Relaxed structures: β-Al0.5In0.25Ga1.25O3/β-Ga2O3 on β-Al0.25In0.25Ga1.5O3(010)

Each layer is strained to the substrate's lattice, and an alloy is one ordered cell. In a superlattice, the layers' middles were held while the interfaces relaxed.

A superlattice of the two layers (Al7Ga45In4O84), relaxed in r2SCAN:
140
Lattice="5.838 0 0 -2.8594 12.0453 0 0 0 21.2123" pbc="T T T"
Ga 4.358 1.016 0.042
O 2.923 6.226 0.032
Ga -0.013 7.98 -0.001
Ga -1.423 10.94 0.036
O 0.157 1.869 0.072
O 2.725 1.943 0.069
O 0.198 9.986 0.056
O 2.777 10.087 0.085
O 1.492 3.801 1.515
O 4.395 3.996 1.5
Ga 0.065 4.99 1.517
Ga 2.987 7.276 1.53
O -1.2 8.06 1.527
O 1.388 8.225 1.536
O -1.387 11.994 1.538
O 1.45 11.999 1.539
Al 1.331 1.813 1.558
Al 1.569 10.152 1.556
Ga 4.35 1.007 3.049
In 2.998 4.105 3.03
O 0.151 6.039 3.035
O 2.939 6.239 3.046
Ga 0.007 8.004 3.042
O 0.213 10.008 3.046
Ga -1.434 10.937 3.044
O 0.172 1.82 3.054
O 2.703 1.921 3.054
O 2.754 10.096 3.054
Al 1.313 1.788 4.557
O 1.474 3.789 4.557
O 4.396 4.003 4.557
Ga 0.06 5.004 4.557
Ga 2.991 7.275 4.557
O -1.201 8.077 4.557
O 1.397 8.241 4.557
Al 1.582 10.165 4.557
O -1.389 11.976 4.557
O 1.452 12.004 4.557
Ga 4.35 0.999 6.076
O 0.175 1.807 6.076
O 2.704 1.916 6.076
In 2.99 4.096 6.076
O 0.154 6.049 6.076
O 2.939 6.24 6.076
Ga 0.007 8.018 6.076
O 0.214 10.01 6.076
O 2.752 10.102 6.076
Ga -1.433 10.939 6.076
Al 1.328 1.804 7.571
O 1.488 3.8 7.608
O 4.388 4.014 7.614
Ga 0.065 4.997 7.597
Ga 2.99 7.275 7.592
O -1.2 8.074 7.599
O 1.391 8.233 7.594
Al 1.577 10.153 7.585
O -1.391 11.98 7.595
O 1.444 11.992 7.587
Ga 4.35 0.991 9.096
O 0.145 1.86 9.054
O 2.725 1.939 9.06
O 0.118 6.013 9.137
O 2.92 6.232 9.096
Ga -0.006 7.986 9.127
O 0.209 9.994 9.118
O 2.743 10.104 9.098
Ga -1.436 10.926 9.101
In 3.013 4.111 9.165
Ga 1.329 1.846 10.605
Ga 2.967 7.202 10.649
O -1.232 8.032 10.636
O 1.389 8.205 10.628
Al 1.569 10.147 10.601
O -1.371 11.965 10.62
O 1.454 12.018 10.63
O 1.547 3.888 10.734
Ga 0.035 4.983 10.674
O 4.317 4.034 10.793
Ga 4.359 1.046 12.129
O 0.152 1.901 12.139
O 2.788 2.067 12.144
O 2.904 6.087 12.124
O 0.193 9.973 12.102
O 2.769 10.088 12.075
Ga -1.428 10.928 12.129
Ga 3.008 4.099 12.2
O 0.105 6.034 12.171
Ga -0.028 7.976 12.154
Ga 1.38 1.881 13.642
Ga 1.597 10.142 13.64
O -1.361 11.978 13.643
O 4.321 0.032 13.662
O 1.602 3.926 13.662
O 4.243 4.07 13.681
Ga 0.024 4.946 13.655
Ga 2.959 7.114 13.653
O -1.266 8.009 13.657
O 1.377 8.13 13.656
Ga 4.386 1.088 15.167
O 0.169 1.963 15.167
O 2.801 2.093 15.167
Ga 3.019 4.114 15.167
O 0.08 5.981 15.167
O 2.899 6.064 15.167
Ga -0.04 7.931 15.167
O 0.177 9.952 15.167
O 2.81 10.082 15.167
Ga -1.407 10.957 15.167
O 4.328 0.042 16.678
Ga 1.39 1.909 16.678
O 1.607 3.929 16.678
O 4.239 4.059 16.678
Ga 0.022 4.935 16.678
Ga 2.956 7.11 16.678
O -1.261 7.986 16.678
O 1.372 8.116 16.678
Ga 1.589 10.136 16.678
O -1.35 12.004 16.678
Ga 3.006 4.103 18.146
Ga 4.37 1.081 18.193
O 0.167 1.918 18.191
O 2.788 2.076 18.195
O 0.102 6.024 18.161
O 2.906 6.082 18.21
Ga -0.032 7.965 18.178
O 0.182 9.963 18.182
O 2.807 10.069 18.2
Ga -1.412 10.948 18.184
O 4.32 4.028 19.549
O 1.55 3.891 19.604
O 4.322 0.031 19.704
Ga 1.336 1.846 19.727
Ga 0.035 4.979 19.66
Ga 2.973 7.187 19.686
O -1.237 8.037 19.7
O 1.373 8.156 19.706
Ga 1.6 10.153 19.731
O -1.373 11.957 19.714
In 3.013 4.11 21.169
O 0.114 6.009 21.195
